Relaxed point defects in AgKSnCaO4 (P21/c)

Each is one defect in a periodic cell, named by the atoms that it adds and removes. Nearby atoms may have rearranged, and its site needn't be the most stable one. Unless it was free, the lattice is the bulk crystal's, which may come from another functional.

Pd in place of one Ag atom (Ag15Ca16K16O64PdSn16, charge +3), loosely relaxed in r2SCAN+rVV10:
128
Lattice="-0.2932 6.7481 -11.3584 0.2932 6.7481 11.3584 12.3377 6.7481 -0.0062" pbc="T T T"
O 1.624 7.761 -9.825
O 3.851 9.094 -9.098
Sn 8.833 12.501 -8.994
Pd 11.489 13.52 -8.703
Sn 2.879 7.592 -7.972
O 7.849 11.066 -7.954
O 10.135 12.494 -7.333
K 5.993 9.228 -7.216
O 1.746 6.115 -7.147
O 1.822 9.086 -6.956
K 5.859 12.627 -6.997
Ag 12.118 15.932 -6.995
Ag -0.156 5.811 -6.235
O 4.034 7.732 -6.224
Sn 9.003 10.935 -6.152
Ca 9.16 14.351 -6.218
O 4.077 10.775 -6.08
O 7.894 9.445 -5.325
Sn 3.002 9.275 -5.186
O 8.002 12.517 -5.203
Ca 2.893 5.885 -5.149
K 6.095 7.621 -4.372
O 1.844 10.751 -4.367
O 10.144 11.131 -4.404
O 1.877 3.998 -4.344
Ag 12.184 10.759 -4.179
K 5.97 11.01 -4.182
O 10.234 14.106 -4.217
O 1.962 7.78 -4.12
Ag -0.087 7.624 -4.049
O 4.12 9.172 -3.39
Ca 9.204 9.253 -3.371
Ca 9.218 15.997 -3.39
Sn 9.084 12.637 -3.344
O 4.191 6.106 -3.205
O 4.164 12.843 -3.225
O 7.974 7.399 -2.474
O 7.983 14.152 -2.517
Sn 3.092 7.616 -2.352
Ca 2.948 4.252 -2.342
Ca 2.915 10.994 -2.344
O 8.024 11.096 -2.327
O 10.201 12.469 -1.575
O 1.943 6.135 -1.517
K 6.145 9.282 -1.533
Ag 12.259 12.678 -1.507
O 1.917 12.88 -1.545
Ag -0.035 2.595 -1.379
O 10.287 16.236 -1.358
O 2.017 2.375 -1.328
K 6.035 5.877 -1.322
O 2.012 9.111 -1.292
Ag -0.028 9.314 -1.305
O 10.265 9.477 -1.335
K 6.027 12.632 -1.337
Ca 9.232 7.611 -0.606
Sn 9.134 17.713 -0.554
O 4.189 7.744 -0.546
Sn 9.134 10.986 -0.521
Ca 9.278 14.343 -0.544
O 4.136 14.473 -0.528
O 4.257 4.053 -0.383
O 4.202 10.805 -0.359
Sn 3.129 2.56 0.426
O 8.082 9.435 0.366
O 8.044 16.252 0.359
O 8.151 5.821 0.547
Ca 2.993 5.912 0.504
Sn 3.125 9.279 0.484
O 8.079 12.517 0.516
Ca 2.938 12.637 0.476
Ag 12.326 10.99 1.246
O 10.269 11.165 1.244
O 2.003 4.007 1.303
K 6.208 7.651 1.299
O 1.944 10.767 1.327
K 6.194 14.369 1.302
Ag 12.293 17.768 1.279
O 10.261 17.907 1.255
O 0.443 1.136 1.391
K 6.062 4.229 1.513
O 2.083 7.788 1.541
K 6.084 11.017 1.507
O 10.342 14.117 1.464
Ag 12.373 14.291 1.492
O 4.235 9.176 2.287
Ca 9.379 9.356 2.3
Sn 9.204 12.646 2.317
Ca 9.358 15.962 2.3
O 4.216 12.87 2.444
O 4.314 6.095 2.464
O 8.286 7.436 3.047
O 8.106 14.151 3.176
Ca 3.023 4.237 3.341
Sn 3.206 7.611 3.317
O 8.178 11.066 3.344
Ca 3.017 10.985 3.358
K 6.291 9.254 4.129
O 10.324 12.459 4.093
Ag 12.379 12.702 4.125
O 2.066 6.13 4.156
O 10.428 9.479 4.304
K 6.176 12.616 4.325
O 10.42 16.261 4.301
O 2.159 9.098 4.393
Ag 12.449 16.051 4.382
O 4.339 7.719 5.114
Ca 9.437 14.344 5.138
Sn 9.279 10.984 5.166
O 4.39 10.784 5.291
O 8.21 9.439 5.989
Ca 3.128 5.901 6.174
Sn 3.305 9.265 6.153
O 8.237 12.516 6.196
Ag 12.461 10.928 6.932
O 10.411 11.133 6.931
K 6.379 7.612 6.978
O 2.233 7.782 7.206
K 6.27 10.982 7.184
O 10.484 14.116 7.161
Ag 12.516 14.317 7.173
O 4.419 9.146 7.962
Sn 9.355 12.634 7.994
Sn 3.352 7.61 8.975
O 8.313 11.088 9.03
Ag 12.531 12.665 9.745
K 6.443 9.228 9.816
O 10.47 12.476 9.795

Pd in place of one Ag atom (Ag15Ca16K16O64PdSn16, charge +2, atomic moments summing to 0.9 μB), loosely relaxed in r2SCAN+rVV10:
128
Lattice="-0.2932 6.7481 -11.3584 0.2932 6.7481 11.3584 12.3377 6.7481 -0.0062" pbc="T T T"
O 1.613 7.758 -9.821
O 3.858 9.094 -9.104
Sn 8.867 12.522 -9.004
Pd 11.443 13.52 -8.719
Sn 2.877 7.59 -7.98
O 7.86 11.084 -7.965
O 10.133 12.501 -7.291
K 5.996 9.24 -7.223
O 1.786 6.105 -7.13
O 1.845 9.086 -6.955
K 5.871 12.632 -7.003
Ag 12.125 15.954 -6.984
Ag -0.145 5.841 -6.284
O 4.05 7.732 -6.228
Sn 9.006 10.954 -6.163
Ca 9.165 14.359 -6.215
O 4.09 10.781 -6.079
O 7.891 9.459 -5.333
Sn 3.007 9.275 -5.189
O 7.991 12.52 -5.195
Ca 2.904 5.881 -5.142
K 6.099 7.624 -4.373
O 1.858 10.749 -4.363
O 10.139 11.133 -4.405
O 1.88 3.997 -4.342
Ag 12.184 10.79 -4.202
K 5.968 11.011 -4.178
O 10.227 14.112 -4.207
Ag -0.086 7.615 -4.068
O 1.97 7.777 -4.124
O 4.13 9.168 -3.39
Ca 9.207 9.26 -3.376
Ca 9.214 16 -3.388
Sn 9.082 12.637 -3.346
O 4.201 6.105 -3.2
O 4.168 12.845 -3.222
O 7.974 7.403 -2.47
O 7.974 14.148 -2.515
Sn 3.088 7.616 -2.351
Ca 2.942 4.25 -2.339
Ca 2.913 10.989 -2.342
O 8.017 11.096 -2.324
O 10.194 12.469 -1.576
O 1.951 6.132 -1.517
K 6.144 9.281 -1.533
Ag 12.258 12.675 -1.513
O 1.919 12.875 -1.544
Ag 12.298 9.355 -1.402
O 10.273 16.231 -1.367
O 2.016 2.375 -1.334
K 6.034 5.876 -1.317
O 2.021 9.107 -1.296
Ag -0.032 9.308 -1.319
O 10.258 9.479 -1.344
K 6.023 12.634 -1.333
Ca 9.241 7.612 -0.604
O 4.197 7.74 -0.544
Sn 9.137 10.984 -0.517
Ca 9.28 14.344 -0.546
O 4.133 14.472 -0.528
Sn 9.137 17.707 -0.548
O 4.256 4.041 -0.381
O 4.212 10.804 -0.361
Sn 3.107 2.554 0.432
O 8.078 9.433 0.364
O 8.027 16.241 0.352
O 8.151 5.824 0.539
Ca 2.99 5.908 0.506
Sn 3.125 9.276 0.483
O 8.072 12.516 0.516
Ca 2.923 12.633 0.484
Ag 12.324 11.003 1.243
O 10.261 11.166 1.247
O 10.247 17.875 1.248
O 2.007 4.013 1.308
K 6.216 7.643 1.3
O 1.967 10.753 1.335
K 6.194 14.365 1.298
Ag 12.296 17.72 1.285
O 0.41 1.127 1.373
K 6.072 4.234 1.512
O 2.088 7.78 1.541
K 6.086 11.009 1.507
O 10.334 14.12 1.467
Ag 12.371 14.289 1.489
O 4.248 9.166 2.288
Ca 9.389 9.346 2.304
Sn 9.203 12.646 2.319
Ca 9.353 15.969 2.299
O 4.228 12.869 2.437
O 4.318 6.091 2.466
O 8.265 7.436 3.059
O 8.096 14.152 3.177
Ca 3.02 4.232 3.343
Sn 3.205 7.608 3.315
O 8.172 11.069 3.342
Ca 3.023 10.984 3.357
K 6.297 9.254 4.13
O 10.316 12.469 4.096
Ag 12.376 12.701 4.128
O 2.071 6.128 4.159
O 10.414 9.494 4.31
K 6.174 12.617 4.328
O 10.415 16.262 4.305
O 2.165 9.097 4.393
Ag 12.448 16.046 4.384
O 4.344 7.718 5.115
Ca 9.436 14.349 5.137
Sn 9.281 10.984 5.169
O 4.402 10.776 5.295
O 8.194 9.448 5.999
Ca 3.126 5.896 6.178
Sn 3.301 9.263 6.155
O 8.232 12.521 6.199
O 10.402 11.137 6.94
K 6.382 7.612 6.975
Ag 12.462 10.927 6.957
O 2.236 7.779 7.206
K 6.27 10.983 7.19
O 10.477 14.121 7.161
Ag 12.513 14.32 7.18
O 4.421 9.143 7.963
Sn 9.36 12.633 7.998
Sn 3.345 7.608 8.979
O 8.304 11.093 9.035
Ag 12.53 12.653 9.749
K 6.443 9.228 9.813
O 10.467 12.475 9.795

Pd in place of one Ag atom (Ag31Ca32K32O128PdSn32, charge +1), relaxed in r2SCAN+rVV10:
256
Lattice="-12.0445 0 11.3646 -12.6309 0 -11.3522 0.2932 -13.4962 11.3584" pbc="T T T"
Ag -12.557 -0.752 -7.31
O -14.595 -1.007 -7.231
O -10.541 -0.623 -7.206
Ag -12.488 -4.187 -6.991
Sn -15.653 -2.515 -6.15
Ca -9.468 -0.862 -5.166
O -16.699 -0.968 -5.132
O -10.447 -2.748 -4.353
Ag -12.477 -2.558 -4.357
O -14.534 -2.346 -4.379
O -14.449 -6.122 -4.156
Ag -12.418 -5.934 -4.145
O -10.36 -5.724 -4.132
O -8.191 -4.345 -3.39
Ca -15.428 -4.234 -3.335
Sn -15.584 -0.854 -3.31
O -20.482 -0.659 -3.195
O -8.144 -0.657 -3.217
Sn -9.239 -5.892 -2.357
Ca -9.394 -2.517 -2.329
O -16.631 -2.401 -2.286
O -14.459 -7.779 -1.53
Ag -12.405 -7.555 -1.52
O -10.376 -7.376 -1.507
K -6.142 -4.251 -1.522
K -18.476 -4.249 -1.517
O -14.464 -1.022 -1.538
Ag -12.405 -0.815 -1.516
O -10.374 -0.627 -1.514
O -10.285 -4.4 -1.294
Ag -12.344 -4.186 -1.307
O -14.377 -3.997 -1.318
K -18.605 -0.877 -1.304
K -6.277 -0.875 -1.314
Ag -12.356 -11.019 -1.216
Sn -15.51 -9.267 -0.467
Ca -15.354 -5.887 -0.498
O -8.119 -5.78 -0.547
Sn -15.512 -2.516 -0.47
Sn -3.17 -2.513 -0.479
O -20.406 -2.713 -0.362
O -8.065 -2.716 -0.373
O -16.609 -4.033 0.382
O -4.266 -4.02 0.38
Ca -9.326 -7.605 0.513
Sn -9.164 -4.23 0.482
Ca -21.65 -0.864 0.517
Ca -9.323 -0.859 0.51
O -16.554 -7.726 0.562
O -16.56 -0.97 0.558
O -4.207 -0.956 0.561
O -10.311 -9.513 1.336
O -14.387 -9.11 1.31
K -18.404 -5.873 1.323
K -6.067 -5.872 1.317
O -22.639 -2.738 1.337
O -10.298 -2.75 1.328
Ag -12.331 -2.558 1.322
O -14.391 -2.349 1.305
O -2.042 -2.335 1.298
Ag -12.343 -9.4 1.364
O -14.245 -12.863 1.539
O -14.303 -6.127 1.523
Ag -12.272 -5.929 1.531
O -10.212 -5.725 1.547
K -18.529 -2.501 1.535
K -6.202 -2.496 1.526
Pd -12.273 -12.691 1.574
O -10.263 -12.483 1.558
O -8.061 -11.11 2.281
Ca -15.301 -10.971 2.344
O -20.384 -4.34 2.297
O -8.042 -4.346 2.291
Ca -15.281 -4.231 2.341
Ca -2.94 -4.236 2.332
Sn -15.437 -7.604 2.37
Sn -15.439 -0.856 2.37
Sn -3.101 -0.86 2.363
O -20.332 -7.404 2.472
O -7.995 -7.411 2.467
O -20.341 -0.653 2.475
O -7.992 -0.658 2.468
O -16.534 -6.092 3.224
O -4.195 -6.085 3.217
Sn -9.091 -12.639 3.325
Sn -21.43 -5.892 3.327
Sn -9.09 -5.891 3.321
Ca -9.248 -2.515 3.348
Ca -9.24 -9.257 3.352
O -16.485 -9.151 3.401
Ca -21.575 -2.524 3.356
O -16.486 -2.402 3.401
O -4.138 -2.397 3.394
O -14.312 -7.777 4.144
O -14.317 -1.023 4.147
K -18.341 -10.995 4.161
K -5.99 -11 4.158
Ag -12.256 -7.558 4.157
O -10.226 -7.376 4.167
K -18.328 -4.251 4.165
K -5.993 -4.248 4.156
Ag -12.257 -0.813 4.156
O -10.225 -0.625 4.169
Ag -12.207 -10.968 4.287
O -14.228 -10.755 4.349
O -10.151 -11.15 4.371
K -18.466 -7.622 4.375
K -6.121 -7.619 4.369
O -22.479 -4.395 4.39
O -10.138 -4.399 4.385
Ag -12.197 -4.185 4.367
O -14.231 -3.999 4.364
O -1.885 -3.989 4.351
K -18.457 -0.877 4.376
K -6.128 -0.873 4.364
O -7.983 -12.53 5.127
O -20.31 -5.775 5.137
O -7.97 -5.777 5.13
Ca -15.218 -12.634 5.183
Sn -15.364 -9.265 5.207
Sn -3.028 -9.265 5.203
Ca -15.209 -5.886 5.182
Ca -2.868 -5.891 5.174
Sn -15.364 -2.516 5.21
O -20.259 -9.465 5.318
O -7.925 -9.473 5.301
O -20.262 -2.711 5.312
O -7.918 -2.714 5.308
O -16.458 -10.785 6.051
O -4.125 -10.781 6.059
O -16.462 -4.03 6.066
O -4.117 -4.03 6.052
Sn -9.025 -10.98 6.159
O -16.41 -7.722 6.237
O -4.073 -7.718 6.235
Ca -21.513 -7.608 6.195
Ca -9.172 -7.603 6.189
Sn -21.356 -4.232 6.167
Sn -9.017 -4.229 6.16
O -16.409 -0.968 6.244
Ca -9.174 -0.861 6.186
K -18.262 -12.621 7.005
K -5.921 -12.621 6.997
O -22.492 -9.5 7.018
O -10.157 -9.497 7
Ag -12.187 -9.317 6.983
O -14.243 -9.103 6.978
O -1.906 -9.099 6.98
K -18.258 -5.875 7.003
K -5.918 -5.87 6.997
O -10.152 -2.747 7.01
Ag -12.184 -2.561 6.997
O -14.243 -2.347 6.99
O -14.155 -12.869 7.194
Ag -12.127 -12.685 7.214
O -10.072 -12.475 7.218
K -18.391 -9.248 7.214
K -6.051 -9.246 7.206
O -14.157 -6.125 7.202
Ag -12.125 -5.933 7.211
O -10.066 -5.722 7.225
K -18.389 -2.499 7.213
K -6.05 -2.498 7.205
O -20.241 -11.095 7.987
O -7.904 -11.095 7.964
Ca -15.138 -10.98 8.023
Ca -2.798 -10.978 8.013
Sn -2.952 -7.605 8.043
O -7.897 -4.344 7.972
Ca -15.135 -4.234 8.019
Sn -15.291 -7.605 8.05
O -7.847 -7.407 8.145
Sn -15.288 -0.854 8.05
O -20.189 -7.409 8.156
O -16.39 -12.836 8.896
O -4.048 -12.836 8.9
O -16.389 -6.088 8.903
O -4.049 -6.094 8.899
Sn -21.283 -12.641 9.008
Sn -8.947 -12.64 9
Ca -21.444 -9.261 9.035
Ca -9.103 -9.262 9.028
Sn -8.944 -5.892 8.999
Ca -9.1 -2.519 9.028
O -16.34 -9.152 9.076
O -3.995 -9.157 9.078
O -16.332 -2.396 9.085
K -18.185 -10.998 9.846
K -5.854 -10.995 9.832
O -14.171 -7.772 9.824
Ag -12.112 -7.562 9.841
O -10.079 -7.371 9.846
O -14.163 -1.01 9.838
Ag -12.115 -0.755 9.914
O -10.086 -0.623 9.857
O -1.74 -10.761 10.047
O -14.086 -10.747 10.04
K -5.979 -7.623 10.046
O -14.078 -3.994 10.045
O -22.344 -11.154 10.084
O -9.994 -11.146 10.061
Ag -12.053 -10.934 10.051
K -18.318 -7.625 10.054
O -9.994 -4.395 10.068
Ag -12.049 -4.187 10.055
O -20.173 -12.528 10.829
O -7.826 -12.526 10.807
O -7.826 -5.773 10.81
Ca -15.062 -12.637 10.862
Ca -2.743 -12.634 10.856
Sn -15.22 -9.266 10.889
Ca -15.064 -5.891 10.86
O -20.124 -9.466 10.998
O -7.775 -9.464 10.984
O -16.319 -10.781 11.741
O -3.978 -10.786 11.736
Sn -21.214 -10.98 11.845
Sn -8.873 -10.979 11.839
Sn -8.872 -4.23 11.841
O -16.268 -7.718 11.918
Ca -9.029 -7.608 11.867
K -18.103 -12.623 12.682
K -5.789 -12.619 12.67
O -10.006 -9.497 12.686
Ag -12.04 -9.31 12.681
O -14.099 -9.097 12.663
Ag -12.027 -2.483 12.657
O -14.012 -12.871 12.882
Ag -11.979 -12.681 12.889
O -9.919 -12.472 12.904
K -18.241 -9.248 12.893
K -5.911 -9.243 12.884
O -14.011 -6.122 12.879
Ag -11.978 -5.941 12.889
O -9.92 -5.719 12.904
O -7.751 -11.092 13.651
Ca -14.989 -10.98 13.7
Sn -15.146 -7.605 13.728
O -16.245 -12.837 14.583
O -3.892 -12.831 14.55
Sn -8.798 -12.64 14.679
Ca -8.956 -9.264 14.707
O -16.195 -9.15 14.759
O -14.025 -7.772 15.503
Ag -11.965 -7.564 15.514
O -9.933 -7.372 15.527
O -9.847 -11.147 15.746
Ag -11.906 -10.937 15.724
O -13.938 -10.746 15.722
Ca -14.915 -12.636 16.538
O -7.677 -12.526 16.495
Sn -8.727 -10.98 17.52
Ag -11.892 -9.306 18.35
O -13.859 -12.868 18.565
Ag -11.831 -12.686 18.573
O -9.777 -12.476 18.591

Pd in place of one Ag atom (Ag31Ca32K32O128PdSn32, charge -1), relaxed in r2SCAN+rVV10:
256
Lattice="-12.0445 0 11.3646 -12.6309 0 -11.3522 0.2932 -13.4962 11.3584" pbc="T T T"
Ag -12.553 -0.736 -7.327
O -14.629 -1.033 -7.212
O -10.492 -0.624 -7.178
Ag -12.491 -4.18 -6.992
Sn -15.661 -2.518 -6.154
Ca -9.465 -0.855 -5.174
O -16.713 -0.975 -5.113
Ag -12.478 -2.553 -4.369
O -14.541 -2.354 -4.371
O -10.441 -2.75 -4.349
O -14.455 -6.125 -4.155
Ag -12.419 -5.935 -4.144
O -10.356 -5.723 -4.133
O -8.187 -4.345 -3.385
Ca -15.431 -4.233 -3.338
Sn -15.589 -0.859 -3.311
O -20.459 -0.657 -3.218
O -8.136 -0.66 -3.208
Sn -9.235 -5.892 -2.357
Ca -9.391 -2.514 -2.331
O -16.636 -2.406 -2.276
O -14.469 -7.768 -1.533
Ag -12.407 -7.567 -1.515
O -10.371 -7.37 -1.512
K -18.481 -4.249 -1.514
K -6.142 -4.249 -1.524
O -14.465 -1.026 -1.533
Ag -12.404 -0.814 -1.523
O -10.368 -0.624 -1.509
O -10.283 -4.396 -1.293
Ag -12.345 -4.19 -1.309
O -14.381 -4.001 -1.314
K -18.619 -0.878 -1.298
K -6.266 -0.872 -1.309
Ag -12.352 -11.056 -1.168
Sn -15.513 -9.271 -0.465
Ca -15.359 -5.892 -0.495
O -8.114 -5.775 -0.547
Sn -15.515 -2.519 -0.469
Sn -3.187 -2.517 -0.472
O -20.404 -2.715 -0.369
O -8.066 -2.715 -0.371
O -16.614 -4.031 0.386
O -4.285 -4.045 0.374
Ca -9.32 -7.612 0.51
Sn -9.162 -4.232 0.483
O -4.247 -0.975 0.549
Ca -9.316 -0.858 0.51
Ca -21.717 -0.836 0.528
O -16.566 -7.714 0.557
O -16.558 -0.971 0.562
O -10.27 -9.484 1.332
O -14.397 -9.09 1.307
K -18.405 -5.873 1.323
K -6.066 -5.873 1.317
O -22.63 -2.757 1.344
O -10.295 -2.747 1.331
Ag -12.331 -2.562 1.323
O -14.392 -2.352 1.308
O -2.08 -2.36 1.298
Ag -12.332 -9.457 1.379
O -14.315 -12.893 1.518
Pd -12.289 -12.675 1.505
O -14.309 -6.117 1.525
Ag -12.273 -5.943 1.531
O -10.21 -5.723 1.547
K -18.55 -2.49 1.531
K -6.197 -2.5 1.531
O -10.216 -12.445 1.553
O -8.019 -11.091 2.296
Ca -15.235 -10.998 2.334
O -20.374 -4.349 2.3
O -8.042 -4.343 2.293
Ca -15.288 -4.235 2.344
Ca -2.944 -4.23 2.333
Sn -15.44 -7.609 2.369
Sn -15.441 -0.857 2.372
Sn -3.106 -0.856 2.361
O -20.326 -7.409 2.474
O -7.983 -7.4 2.469
O -20.324 -0.659 2.466
O -7.992 -0.658 2.467
O -16.54 -6.089 3.224
O -4.202 -6.094 3.218
Sn -9.093 -12.638 3.312
Ca -9.238 -9.268 3.348
Sn -21.423 -5.89 3.327
Sn -9.088 -5.893 3.322
O -16.491 -9.148 3.4
Ca -21.585 -2.505 3.354
Ca -9.243 -2.515 3.352
O -16.488 -2.402 3.401
O -4.163 -2.414 3.395
O -14.32 -7.77 4.147
O -14.318 -1.025 4.146
K -18.319 -10.999 4.158
Ag -12.204 -11.008 4.21
K -5.996 -10.999 4.156
Ag -12.256 -7.578 4.153
O -10.22 -7.373 4.17
K -5.992 -4.253 4.158
K -18.332 -4.248 4.16
Ag -12.256 -0.814 4.164
O -10.221 -0.625 4.17
O -10.119 -11.142 4.385
O -14.247 -10.747 4.376
K -18.46 -7.624 4.374
K -6.124 -7.626 4.37
O -22.472 -4.399 4.393
O -10.136 -4.398 4.386
Ag -12.199 -4.189 4.372
O -14.234 -3.998 4.363
O -1.896 -4.008 4.358
K -18.469 -0.872 4.371
K -6.121 -0.875 4.37
O -7.956 -12.524 5.138
O -20.304 -5.779 5.139
O -7.967 -5.777 5.134
Ca -15.206 -12.642 5.174
Sn -15.371 -9.269 5.208
Sn -3.029 -9.267 5.206
Ca -15.211 -5.893 5.179
Ca -2.874 -5.889 5.176
Sn -15.368 -2.517 5.213
O -20.254 -9.462 5.311
O -7.908 -9.455 5.316
O -20.248 -2.719 5.318
O -7.917 -2.717 5.306
O -16.473 -10.779 6.074
O -4.125 -10.782 6.057
O -16.466 -4.035 6.062
O -4.128 -4.036 6.059
Sn -9.013 -10.98 6.154
O -16.417 -7.717 6.24
O -4.077 -7.719 6.233
Ca -21.508 -7.607 6.197
Ca -9.171 -7.609 6.19
Sn -21.351 -4.229 6.167
Sn -9.014 -4.231 6.163
O -16.413 -0.971 6.238
Ca -9.17 -0.856 6.196
K -18.252 -12.62 6.999
K -5.919 -12.621 6.996
O -22.485 -9.494 7.011
O -10.147 -9.499 7.008
Ag -12.185 -9.33 6.962
O -14.245 -9.098 6.984
O -1.908 -9.097 6.979
K -18.258 -5.872 7.001
K -5.92 -5.874 6.997
O -10.148 -2.75 7.007
Ag -12.184 -2.558 7.009
O -14.246 -2.352 6.985
O -14.161 -12.874 7.205
Ag -12.125 -12.684 7.199
O -10.063 -12.471 7.228
K -18.39 -9.244 7.216
K -6.05 -9.249 7.212
O -14.16 -6.122 7.202
Ag -12.125 -5.933 7.212
O -10.062 -5.725 7.227
K -18.387 -2.495 7.214
K -6.05 -2.5 7.209
O -20.221 -11.088 7.97
O -7.893 -11.092 7.974
Ca -15.137 -10.983 8.016
Ca -2.794 -10.983 8.023
Sn -15.293 -7.606 8.046
Sn -2.958 -7.606 8.047
O -7.893 -4.346 7.971
Ca -15.139 -4.232 8.024
Sn -15.291 -0.857 8.057
O -20.181 -7.405 8.153
O -7.844 -7.405 8.15
O -16.39 -12.84 8.906
O -4.057 -12.837 8.892
O -16.393 -6.093 8.902
O -4.057 -6.086 8.897
Sn -21.264 -12.638 9.013
Sn -8.941 -12.638 8.998
Ca -21.445 -9.27 9.042
Ca -9.097 -9.264 9.025
Sn -8.942 -5.888 9.004
Ca -9.098 -2.509 9.033
O -16.34 -9.151 9.08
O -4.009 -9.147 9.07
O -16.35 -2.409 9.072
K -18.184 -10.999 9.842
K -5.838 -11.002 9.839
O -14.172 -7.772 9.825
Ag -12.11 -7.561 9.84
O -10.075 -7.375 9.848
O -14.185 -1.032 9.828
O -10.058 -0.626 9.824
Ag -12.051 -10.935 10.045
O -14.086 -10.748 10.041
O -1.761 -10.742 10.028
O -14.093 -4.001 10.043
Ag -12.115 -0.716 10
O -22.304 -11.148 10.069
O -9.99 -11.145 10.066
K -18.317 -7.625 10.054
K -5.976 -7.624 10.051
O -9.994 -4.398 10.064
Ag -12.056 -4.169 10.071
O -20.141 -12.53 10.82
O -7.822 -12.525 10.811
O -7.821 -5.777 10.812
Ca -15.065 -12.639 10.859
Ca -2.705 -12.639 10.866
Sn -15.22 -9.266 10.888
Ca -15.065 -5.888 10.861
O -20.098 -9.46 10.988
O -7.77 -9.463 10.986
O -16.314 -10.782 11.743
O -3.986 -10.78 11.743
Sn -8.867 -10.978 11.84
Sn -8.872 -4.223 11.842
Sn -21.205 -10.981 11.853
O -16.267 -7.721 11.918
Ca -9.022 -7.605 11.869
K -18.119 -12.626 12.679
K -5.761 -12.617 12.676
O -10.001 -9.496 12.688
Ag -12.037 -9.308 12.68
O -14.098 -9.1 12.665
Ag -12.033 -2.404 12.675
O -14.012 -12.872 12.881
Ag -11.978 -12.681 12.891
O -9.917 -12.472 12.905
K -5.894 -9.252 12.89
K -18.244 -9.249 12.892
O -14.012 -6.127 12.881
Ag -11.977 -5.928 12.891
O -9.914 -5.728 12.905
O -7.748 -11.093 13.649
Ca -14.992 -10.982 13.702
Sn -15.147 -7.605 13.729
O -16.241 -12.838 14.584
O -3.917 -12.838 14.582
Sn -8.793 -12.639 14.681
Ca -8.948 -9.263 14.709
O -16.193 -9.153 14.759
O -14.025 -7.774 15.505
Ag -11.962 -7.56 15.518
O -9.927 -7.373 15.527
O -9.842 -11.145 15.744
Ag -11.903 -10.936 15.733
O -13.939 -10.748 15.721
Ca -14.915 -12.639 16.547
O -7.672 -12.524 16.487
Sn -8.718 -10.978 17.522
Ag -11.89 -9.308 18.363
O -13.861 -12.875 18.562
Ag -11.824 -12.69 18.601
O -9.762 -12.47 18.584
